Relaxed point defects in Si2ON2 (Cmc21)

Each is one defect in a periodic cell, named by the atoms that it adds and removes. Nearby atoms may have rearranged, and its site needn't be the most stable one. Unless it was free, the lattice is the bulk crystal's, which may come from another functional.

One interstitial He atom (HeN24O12Si24), relaxed in r2SCAN with the lattice free:
61
Lattice="-8.8919 0 0.0003 0.0003 -0.0024 -9.723 13.3376 -8.2759 4.8591" pbc="T T T"
N -6.948 -0.685 -8.969
N -1.964 -0.685 -8.969
Si -2.881 -3.591 -7.298
Si 2.86 -3.591 -7.298
Si -7.322 -0.83 -7.295
Si -1.591 -0.83 -7.295
O 4.436 -3.91 -7.056
O -0.01 -1.126 -7.054
N 1.939 -4.836 -6.541
N 6.932 -4.837 -6.541
N -2.503 -2.083 -6.541
N 2.482 -2.083 -6.541
Si 6.014 -7.455 -4.874
Si 11.75 -7.455 -4.874
Si 1.566 -4.693 -4.866
Si 7.305 -4.693 -4.866
Si -2.881 -1.933 -4.868
Si 2.86 -1.932 -4.868
O 4.436 -7.148 -4.66
O -0.01 -4.381 -4.621
O -4.456 -1.613 -4.629
N 1.949 -6.203 -4.11
N 6.922 -6.203 -4.11
N -2.504 -3.442 -4.11
N 2.484 -3.442 -4.11
N -6.951 -0.686 -4.109
N -1.962 -0.686 -4.109
Si 1.565 -6.345 -2.437
Si 7.306 -6.345 -2.437
He 4.434 -6.154 -2.414
Si -2.876 -3.572 -2.434
Si 2.856 -3.572 -2.434
Si -7.328 -0.822 -2.436
Si -1.584 -0.822 -2.436
O 8.881 -6.643 -2.2
O 4.436 -3.823 -2.183
O -0.01 -1.132 -2.198
N 6.417 -7.608 -1.673
N 11.346 -7.608 -1.673
N 1.958 -4.838 -1.681
N 6.913 -4.838 -1.681
N -2.486 -2.072 -1.673
N 2.465 -2.072 -1.673
Si 6.016 -7.453 -0.008
Si 11.747 -7.453 -0.008
Si 1.568 -4.69 -0.009
Si 7.303 -4.69 -0.009
Si -2.88 -1.931 -0.005
Si 2.859 -1.931 -0.005
O 4.435 -7.133 0.211
O -0.01 -4.374 0.22
O -4.456 -1.613 0.229
N 1.943 -6.2 0.75
N 6.928 -6.2 0.75
N -2.505 -3.442 0.751
N 2.484 -3.442 0.751
Si 1.563 -6.343 2.423
Si 7.307 -6.343 2.423
O 8.881 -6.659 2.663
N 6.394 -7.592 3.178
N 11.369 -7.592 3.178
